Relaxed crystal structures

ZnPdScF7 (Pmmm), relaxed in r2SCAN:
{"group": "Pmmm", "cell": {"a": 3.559, "b": 5.997, "c": 6.648}, "sites": [["Zn", "1a", 0, 0, 0], ["Pd", "1e", 0, 0.5, 0], ["Sc", "1g", 0, 0.5, 0.5], ["F", "1b", 0.5, 0, 0], ["F", "2p", 0.5, 0.3084, 0.5], ["F", "4u", 0, 0.2804, 0.2181]]}

ZnPdScF7 (P-1), relaxed in r2SCAN:
{"group": "P-1", "cell": {"a": 9.408, "b": 4.983, "c": 5.708, "alpha": 90.11, "beta": 91.44, "gamma": 74.63}, "sites": [["Pd", "1a", 0, 0, 0], ["Pd", "1g", 0, 0.5, 0.5], ["Sc", "2i", 0.3129, 0.8437, 0.6832], ["Zn", "2i", 0.2995, 0.3482, 0.1796], ["F", "2i", 0.0859, 0.3085, 0.1769], ["F", "2i", 0.0906, 0.1026, 0.6759], ["F", "2i", 0.2198, 0.7018, -0.0227], ["F", "2i", 0.2179, 0.5835, 0.4836], ["F", "2i", 0.3485, 0.1381, 0.8885], ["F", "2i", 0.3484, 0.0182, 0.393], ["F", "2i", 0.5065, 0.5856, 0.7477]]}

ZnPdScF7 (C2221), relaxed in r2SCAN:
{"group": "C222_1", "cell": {"a": 5.296, "b": 20.499, "c": 4.791}, "sites": [["Zn", "4b", 0, 0.1307, 0.25], ["Sc", "4b", 0, 0.4295, 0.25], ["Pd", "4b", 0, 0.7183, 0.25], ["F", "4a", 0.3616, 0, 0], ["F", "8c", 0.8035, 0.0764, 0.9963], ["F", "8c", 0.3236, 0.1394, 0], ["F", "8c", 0.849, 0.2093, 0.0268]]}

ZnPdScF7 (P-1), relaxed in r2SCAN:
{"group": "P-1", "cell": {"a": 36.573, "b": 5.021, "c": 5.702, "alpha": 90.04, "beta": 92.24, "gamma": 90.02}, "sites": [["Zn", "1a", 0, 0, 0], ["Zn", "1g", 0, 0.5, 0.5], ["Zn", "2i", 0.068, 0.0019, 0.6996], ["Zn", "2i", 0.068, 0.4986, 0.1993], ["Zn", "2i", 0.2947, 0.4965, 0.2853], ["Pd", "2i", 0.141, 0.0041, 0.3963], ["Pd", "2i", 0.1411, 0.4972, 0.8963], ["Pd", "2i", 0.2193, -0.0016, 0.1001], ["Pd", "2i", 0.2194, 0.5019, 0.5958], ["Sc", "2i", 0.2954, 0.002, 0.7869], ["Sc", "2i", 0.3967, -0.0001, 0.9066], ["Sc", "2i", 0.3946, 0.5018, 0.405], ["Sc", "1d", 0.5, 0, 0], ["Sc", "1h", 0.5, 0.5, 0.5], ["F", "2i", 0.019, 0.3156, 0.2076], ["F", "2i", 0.019, 0.1847, 0.7077], ["F", "2i", 0.0871, 0.308, 0.9127], ["F", "2i", 0.087, 0.1927, 0.4126], ["F", "2i", 0.0492, 0.6856, 0.4952], ["F", "2i", 0.0492, 0.8148, 0.9952], ["F", "2i", 0.1647, 0.332, 0.5846], ["F", "2i", 0.1647, 0.1692, 0.0852], ["F", "2i", 0.1183, 0.6631, 0.21], ["F", "2i", 0.1183, 0.8376, 0.71], ["F", "2i", 0.2407, 0.3499, 0.2763], ["F", "2i", 0.2408, 0.1474, 0.7745], ["F", "2i", 0.1959, 0.6683, 0.9093], ["F", "2i", 0.1958, 0.8332, 0.4112], ["F", "2i", 0.274, 0.8101, 0.0815], ["F", "2i", 0.2738, 0.6889, 0.5869], ["F", "2i", 0.3048, 0.3136, 0.9896], ["F", "2i", 0.3046, 0.1846, 0.495], ["F", "2i", 0.3446, 0.8561, 0.8558], ["F", "2i", 0.3435, 0.6392, 0.3567], ["F", "2i", 0.4094, 0.6824, 0.1063], ["F", "2i", 0.4092, 0.8166, 0.6069], ["F", "2i", 0.3818, 0.3123, 0.7038], ["F", "2i", 0.3822, 0.1832, 0.2024], ["F", "2i", 0.4481, 0.1317, 0.9532], ["F", "2i", 0.4475, 0.3776, 0.4527], ["F", "2i", 0.4867, 0.6819, 0.8006], ["F", "2i", 0.487, 0.8192, 0.3005]]}

ZnPdScF7 (P-1), relaxed in r2SCAN:
{"group": "P-1", "cell": {"a": 9.389, "b": 4.928, "c": 5.769, "alpha": 90.78, "beta": 91.42, "gamma": 75.17}, "sites": [["Zn", "1a", 0, 0, 0], ["Zn", "1g", 0, 0.5, 0.5], ["Sc", "2i", 0.3021, 0.8594, 0.6961], ["Pd", "2i", 0.2916, 0.3607, 0.1958], ["F", "2i", 0.067, 0.2906, 0.2001], ["F", "2i", 0.0818, 0.1382, 0.6992], ["F", "2i", 0.2055, 0.7479, 0.994], ["F", "2i", 0.1993, 0.5855, 0.5177], ["F", "2i", 0.3564, 0.1559, 0.877], ["F", "2i", 0.3475, -0.011, 0.3962], ["F", "2i", 0.49, 0.5881, 0.7515]]}

ZnPdScF7 (P-1), relaxed in r2SCAN:
{"group": "P-1", "cell": {"a": 9.543, "b": 5.125, "c": 5.295, "alpha": 90.08, "beta": 76.27, "gamma": 74.43}, "sites": [["Pd", "1a", 0, 0, 0], ["Pd", "1g", 0, 0.5, 0.5], ["Sc", "2i", 0.3098, 0.8433, 0.3943], ["Zn", "2i", 0.2931, 0.3497, 0.9005], ["F", "2i", 0.0869, 0.3159, 0.1054], ["F", "2i", 0.0925, 0.0928, 0.6006], ["F", "2i", 0.2073, 0.7339, 0.1125], ["F", "2i", 0.2087, 0.5622, 0.6054], ["F", "2i", 0.3487, 0.1509, 0.1996], ["F", "2i", 0.3533, -0.0063, 0.6979], ["F", "2i", 0.5086, 0.5928, 0.249]]}

ZnPdScF7 (P1), relaxed in r2SCAN:
{"group": "P1", "cell": {"a": 10.281, "b": 5.061, "c": 5.51, "alpha": 90.97, "beta": 79.82, "gamma": 87.78}, "sites": [["Sc", "1a", 0, 0, 0], ["Sc", "1a", 0.0029, 0.5056, 0.4984], ["Zn", "1a", 0.3562, -0.0165, -0.1482], ["Zn", "1a", 0.3589, 0.4479, 0.3573], ["Pd", "1a", 0.6381, 0, 0.05], ["Pd", "1a", 0.6373, 0.5178, 0.5486], ["F", "1a", 0.0544, 0.3174, 0.1704], ["F", "1a", 0.0427, 0.1744, 0.6729], ["F", "1a", 0.9465, 0.6802, 0.8301], ["F", "1a", 0.9426, 0.8214, 0.323], ["F", "1a", 0.1846, 0.8514, -0.0254], ["F", "1a", 0.1872, 0.6236, 0.4625], ["F", "1a", 0.379, 0.3175, 0.0285], ["F", "1a", 0.3242, 0.1455, 0.561], ["F", "1a", 0.4684, 0.8193, 0.072], ["F", "1a", 0.4526, 0.6669, 0.579], ["F", "1a", 0.5728, 0.224, 0.3577], ["F", "1a", 0.6962, 0.8229, 0.7233], ["F", "1a", 0.8106, 0.161, 1.0226], ["F", "1a", 0.8169, 0.3638, 0.5127]]}

ZnPdScF7 (C2221), relaxed in r2SCAN:
{"group": "C222_1", "cell": {"a": 4.9, "b": 22.034, "c": 4.834}, "sites": [["Zn", "4b", 0, 0.1347, 0.25], ["Sc", "4b", 0, 0.4356, 0.25], ["Pd", "4b", 0, 0.2872, 0.25], ["F", "4a", 0.3478, 0, 0], ["F", "8c", 0.8091, 0.0763, 0.0103], ["F", "8c", 0.3179, 0.1351, 0.9711], ["F", "8c", 0.8286, 0.2089, 0.0458]]}

ZnPdScF7 (P21/c), relaxed in r2SCAN:
{"group": "P2_1/n", "cell": {"a": 18.144, "b": 4.983, "c": 5.708, "beta": 91.47}, "sites": [["Pd", "4e", 0.7498, 0.7506, 0.0012], ["Sc", "4e", 0.9062, 0.7501, 0.6835], ["Zn", "4e", 0.9, 0.248, 0.1796], ["F", "4e", 0.7929, 0.1019, 0.1764], ["F", "4e", 0.7953, 0.8982, 0.6763], ["F", "4e", 0.8596, 0.5606, 0.9772], ["F", "4e", 0.8592, 0.4414, 0.4839], ["F", "4e", 0.9242, 0.0617, 0.8889], ["F", "4e", 0.9241, 0.9419, 0.3929], ["F", "4e", 0.003, 0.5889, 0.7483]]}

ZnPdScF7 (P21212), relaxed in r2SCAN:
{"group": "P2_12_12", "cell": {"a": 4.932, "b": 4.82, "c": 43.851}, "sites": [["Sc", "2a", 0, 0, 0.0177], ["Sc", "2b", 0, 0.5, 0.0846], ["Sc", "2b", 0, 0.5, 0.8799], ["Sc", "2a", 0, 0, 0.8142], ["Zn", "2a", 0, 0, 0.2205], ["Zn", "2a", 0, 0, 0.7423], ["Zn", "2a", 0, 0, 0.2907], ["Zn", "2a", 0, 0, 0.6735], ["Pd", "2a", 0, 0, 0.363], ["Pd", "2a", 0, 0, 0.598], ["Pd", "2a", 0, 0, 0.4413], ["Pd", "2a", 0, 0, 0.5196], ["F", "4c", 0.3244, 0.2508, 0.0138], ["F", "4c", 0.8607, 0.2501, 0.0512], ["F", "4c", 0.3235, 0.2478, 0.0886], ["F", "4c", 0.8222, 0.2529, 0.1161], ["F", "4c", 0.3529, 0.2489, 0.1533], ["F", "4c", 0.8081, 0.2366, 0.191], ["F", "4c", 0.3197, 0.2913, 0.2223], ["F", "4c", 0.8122, 0.204, 0.2564], ["F", "4c", 0.3118, 0.2954, 0.2918], ["F", "4c", 0.8092, 0.2127, 0.3246], ["F", "4c", 0.3282, 0.2954, 0.3622], ["F", "4c", 0.8278, 0.2148, 0.4021], ["F", "4c", 0.3307, 0.2829, 0.4412], ["F", "4c", 0.8318, 0.2186, 0.4804]]}

ZnPdScF7 (P1), relaxed in r2SCAN:
{"group": "P1", "cell": {"a": 36.614, "b": 5.006, "c": 5.703, "alpha": 90.08, "beta": 91.82, "gamma": 90.01}, "sites": [["Pd", "1a", 0.2193, 0.998, 0.1], ["Pd", "1a", 0.2193, 0.5002, 0.5957], ["Pd", "1a", 0.1411, 0, 0.3965], ["Pd", "1a", 0.1412, 0.4988, 0.8965], ["Pd", "1a", 0.0628, -0.0019, 0.6923], ["Pd", "1a", 0.0628, 0.4996, 0.1922], ["Pd", "1a", 0.9844, 0.0014, 0.9897], ["Pd", "1a", 0.9844, 0.4952, 0.4898], ["Zn", "1a", 0.9113, -0.0001, 0.295], ["Zn", "1a", 0.9112, 0.496, 0.7958], ["Zn", "1a", 0.8435, -0.003, 0.5993], ["Zn", "1a", 0.8431, 0.4984, 0.0992], ["Zn", "1a", 0.7751, -0.0032, 0.8949], ["Zn", "1a", 0.7751, 0.5006, 0.4037], ["Zn", "1a", 0.2947, 0.4958, 0.2825], ["Zn", "1a", 0.704, 0.5052, 0.7029], ["Sc", "1a", 0.2954, 0.0008, 0.784], ["Sc", "1a", 0.7033, 0.9953, 0.2007], ["Sc", "1a", 0.3966, -0.001, 0.8993], ["Sc", "1a", 0.6027, -0.0013, 0.0782], ["Sc", "1a", 0.3944, 0.5009, 0.3978], ["Sc", "1a", 0.6049, 0.4965, 0.5798], ["Sc", "1a", 0.4996, -0.0012, -0.011], ["Sc", "1a", 0.4996, 0.4988, 0.489], ["F", "1a", 0.2407, 0.3501, 0.2747], ["F", "1a", 0.2408, 0.1454, 0.7732], ["F", "1a", 0.1963, 0.6641, 0.9125], ["F", "1a", 0.1962, 0.8353, 0.4144], ["F", "1a", 0.1644, 0.3315, 0.5837], ["F", "1a", 0.1644, 0.1676, 0.0846], ["F", "1a", 0.1179, 0.6678, 0.2086], ["F", "1a", 0.1179, 0.8302, 0.7085], ["F", "1a", 0.0862, 0.3298, 0.8806], ["F", "1a", 0.086, 0.1681, 0.3806], ["F", "1a", 0.0391, 0.6697, 0.5022], ["F", "1a", 0.0392, 0.8278, 0.0021], ["F", "1a", 0.008, 0.3304, 0.1772], ["F", "1a", 0.008, 0.1669, 0.6775], ["F", "1a", 0.9615, 0.6606, 0.8045], ["F", "1a", 0.9615, 0.8353, 0.3039], ["F", "1a", 0.9304, 0.3056, 0.5078], ["F", "1a", 0.9304, 0.1902, 0.0075], ["F", "1a", 0.8923, 0.6833, 0.0922], ["F", "1a", 0.8926, 0.8122, 0.592], ["F", "1a", 0.8622, 0.3138, 0.8056], ["F", "1a", 0.8623, 0.1825, 0.3056], ["F", "1a", 0.8242, 0.6815, 0.394], ["F", "1a", 0.8243, 0.8159, 0.8939], ["F", "1a", 0.7939, 0.3179, 0.1054], ["F", "1a", 0.7943, 0.1786, 0.6034], ["F", "1a", 0.7566, 0.6718, 0.6985], ["F", "1a", 0.7565, 0.8288, 0.1992], ["F", "1a", 0.274, 0.8105, 0.0803], ["F", "1a", 0.7256, 0.1809, 0.9016], ["F", "1a", 0.2738, 0.6865, 0.5857], ["F", "1a", 0.7259, 0.315, 0.3948], ["F", "1a", 0.3048, 0.314, 0.9855], ["F", "1a", 0.6925, 0.6843, -0.0028], ["F", "1a", 0.3045, 0.1827, 0.491], ["F", "1a", 0.6928, 0.8166, 0.4914], ["F", "1a", 0.3446, 0.8546, 0.8505], ["F", "1a", 0.6546, 0.146, 0.1281], ["F", "1a", 0.3434, 0.6389, 0.3518], ["F", "1a", 0.6559, 0.3567, 0.6272], ["F", "1a", 0.4092, 0.6805, 0.098], ["F", "1a", 0.59, 0.3171, 0.8795], ["F", "1a", 0.4091, 0.8166, 0.5986], ["F", "1a", 0.5901, 0.181, 0.3791], ["F", "1a", 0.3816, 0.3123, 0.6976], ["F", "1a", 0.6176, 0.6855, 0.2801], ["F", "1a", 0.3819, 0.1812, 0.1961], ["F", "1a", 0.6173, 0.8163, 0.7813], ["F", "1a", 0.4479, 0.1317, 0.9443], ["F", "1a", 0.5514, 0.8662, 0.0336], ["F", "1a", 0.4472, 0.3756, 0.4433], ["F", "1a", 0.5521, 0.6217, 0.5346], ["F", "1a", 0.4863, 0.6798, 0.7906], ["F", "1a", 0.513, 0.3179, 0.1874], ["F", "1a", 0.4866, 0.819, 0.2905], ["F", "1a", 0.5126, 0.1786, 0.6874]]}

Zn2ScF7 (P-1), no spin, relaxed in r2SCAN:
{"group": "P-1", "cell": {"a": 9.207, "b": 4.844, "c": 5.626, "alpha": 90.33, "beta": 90.05, "gamma": 74.46}, "sites": [["Zn", "1a", 0, 0, 0], ["Zn", "1g", 0, 0.5, 0.5], ["Sc", "2i", 0.3097, 0.8439, 0.6869], ["Zn", "2i", 0.2938, 0.3505, 0.1838], ["F", "2i", 0.0761, 0.2901, 0.1948], ["F", "2i", 0.084, 0.1274, 0.6938], ["F", "2i", 0.2092, 0.7183, -0.0083], ["F", "2i", 0.2058, 0.5804, 0.4956], ["F", "2i", 0.351, 0.1499, 0.8835], ["F", "2i", 0.3494, 0.0072, 0.3879], ["F", "2i", 0.5076, 0.5807, 0.7468]]}

Zn2ScF7 (P-1), no spin, relaxed in r2SCAN:
{"group": "P-1", "cell": {"a": 35.521, "b": 4.872, "c": 5.646, "alpha": 90.1, "beta": 91.08, "gamma": 89.98}, "sites": [["Zn", "1a", 0, 0, 0], ["Zn", "1g", 0, 0.5, 0.5], ["Zn", "2i", 0.0718, 0.0002, 0.697], ["Zn", "2i", 0.0718, 0.4998, 0.1963], ["Zn", "2i", 0.2901, 0.498, 0.2834], ["Zn", "2i", 0.1434, -0.0002, 0.3932], ["Zn", "2i", 0.1438, 0.501, 0.8934], ["Zn", "2i", 0.2152, 0.0022, 0.0923], ["Zn", "2i", 0.2153, 0.4953, 0.5845], ["Sc", "2i", 0.291, 0.0014, 0.7846], ["Sc", "2i", 0.3945, 0.0015, 0.9065], ["Sc", "2i", 0.3921, 0.5034, 0.4049], ["Sc", "1d", 0.5, 0, 0], ["Sc", "1h", 0.5, 0.5, 0.5], ["F", "2i", 0.0209, 0.3119, 0.2062], ["F", "2i", 0.0209, 0.1883, 0.7064], ["F", "2i", 0.0928, 0.313, 0.9022], ["F", "2i", 0.0926, 0.1874, 0.4025], ["F", "2i", 0.0509, 0.6882, 0.4904], ["F", "2i", 0.0509, 0.8121, 0.9906], ["F", "2i", 0.1642, 0.3135, 0.5976], ["F", "2i", 0.164, 0.1846, 0.0969], ["F", "2i", 0.1228, 0.6867, 0.188], ["F", "2i", 0.1228, 0.8127, 0.688], ["F", "2i", 0.2352, 0.3252, 0.2862], ["F", "2i", 0.2357, 0.1703, 0.7858], ["F", "2i", 0.1952, 0.6828, 0.8846], ["F", "2i", 0.1947, 0.8165, 0.3863], ["F", "2i", 0.267, 0.8195, 0.0862], ["F", "2i", 0.2667, 0.6804, 0.5915], ["F", "2i", 0.3023, 0.3248, 0.9816], ["F", "2i", 0.3019, 0.1753, 0.4863], ["F", "2i", 0.3412, 0.848, 0.8562], ["F", "2i", 0.3399, 0.6495, 0.3579], ["F", "2i", 0.4085, 0.6705, 0.0971], ["F", "2i", 0.4084, 0.8303, 0.5977], ["F", "2i", 0.3779, 0.3255, 0.7124], ["F", "2i", 0.3783, 0.1717, 0.2113], ["F", "2i", 0.447, 0.142, 0.9534], ["F", "2i", 0.4462, 0.369, 0.4524], ["F", "2i", 0.485, 0.6697, 0.8091], ["F", "2i", 0.4854, 0.8317, 0.3091]]}

ZnPdScF7 (P-1), relaxed in r2SCAN+rVV10:
{"group": "P-1", "cell": {"a": 9.344, "b": 4.953, "c": 5.661, "alpha": 90.11, "beta": 90.97, "gamma": 74.65}, "sites": [["Pd", "1a", 0, 0, 0], ["Pd", "1g", 0, 0.5, 0.5], ["Sc", "2i", 0.3151, 0.8424, 0.6765], ["Zn", "2i", 0.301, 0.3491, 0.1729], ["F", "2i", 0.0863, 0.3113, 0.1724], ["F", "2i", 0.0915, 0.0997, 0.6714], ["F", "2i", 0.2211, 0.7049, 0.9753], ["F", "2i", 0.2187, 0.581, 0.4809], ["F", "2i", 0.3514, 0.1416, 0.8785], ["F", "2i", 0.3518, 0.0144, 0.3825], ["F", "2i", 0.5068, 0.5776, 0.7475]]}

ZnPdScF7 (P21/c), relaxed in r2SCAN:
{"group": "P2_1/c", "cell": {"a": 37.025, "b": 4.735, "c": 5.435, "beta": 92.05}, "sites": [["Zn", "4e", 0.0358, 0.005, 0.3538], ["Zn", "4e", 0.1064, 0.5152, 0.5554], ["Pd", "4e", 0.3685, 0.0003, 0.4665], ["Pd", "4e", 0.4565, 0.5, 0.4818], ["Sc", "4e", 0.1876, 0.0309, 0.7844], ["Sc", "4e", 0.2764, 0.5434, 0.5701], ["F", "4e", 0.0145, 0.1805, 0.6533], ["F", "4e", 0.0562, 0.6835, 0.5534], ["F", "4e", 0.0864, 0.1791, 0.3547], ["F", "4e", 0.1286, 0.6572, 0.2499], ["F", "4e", 0.1559, 0.1844, 0.0708], ["F", "4e", 0.1863, 0.6604, 0.9603], ["F", "4e", 0.221, 0.1733, 0.082], ["F", "4e", 0.2427, 0.6724, 0.2674], ["F", "4e", 0.2816, 0.1806, 0.386], ["F", "4e", 0.3077, 0.6994, 0.2988], ["F", "4e", 0.3483, 0.1714, 0.1528], ["F", "4e", 0.3885, 0.6756, 0.2767], ["F", "4e", 0.4368, 0.1765, 0.2819], ["F", "4e", 0.4756, 0.6746, 0.1796]]}

ZnPdScF7 (P21/c), relaxed in r2SCAN:
{"group": "P2_1/c", "cell": {"a": 35.467, "b": 4.774, "c": 5.587, "beta": 94.7}, "sites": [["Pd", "4e", 0.0421, -0.0009, 0.3637], ["Pd", "4e", 0.1266, 0.0047, 0.0909], ["Zn", "4e", 0.2055, 0.0066, 0.8197], ["Zn", "4e", 0.2779, 0.5155, 0.041], ["Sc", "4e", 0.3615, 0.0284, 0.2956], ["Sc", "4e", 0.4538, 0.5299, 0.1094], ["F", "4e", 0.0162, 0.3516, 0.1778], ["F", "4e", 0.0684, 0.6501, 0.5516], ["F", "4e", 0.1002, 0.351, 0.9042], ["F", "4e", 0.1522, 0.6515, 0.2786], ["F", "4e", 0.1844, 0.1779, 0.1111], ["F", "4e", 0.2259, 0.6851, 0.0269], ["F", "4e", 0.2576, 0.1806, 0.8302], ["F", "4e", 0.3011, 0.6607, 0.7486], ["F", "4e", 0.3284, 0.1909, 0.5668], ["F", "4e", 0.3609, 0.6682, 0.4821], ["F", "4e", 0.3956, 0.168, 0.6038], ["F", "4e", 0.4198, 0.6691, 0.8013], ["F", "4e", 0.454, 0.1625, 0.9251], ["F", "4e", 0.4875, 0.6677, 0.8358]]}
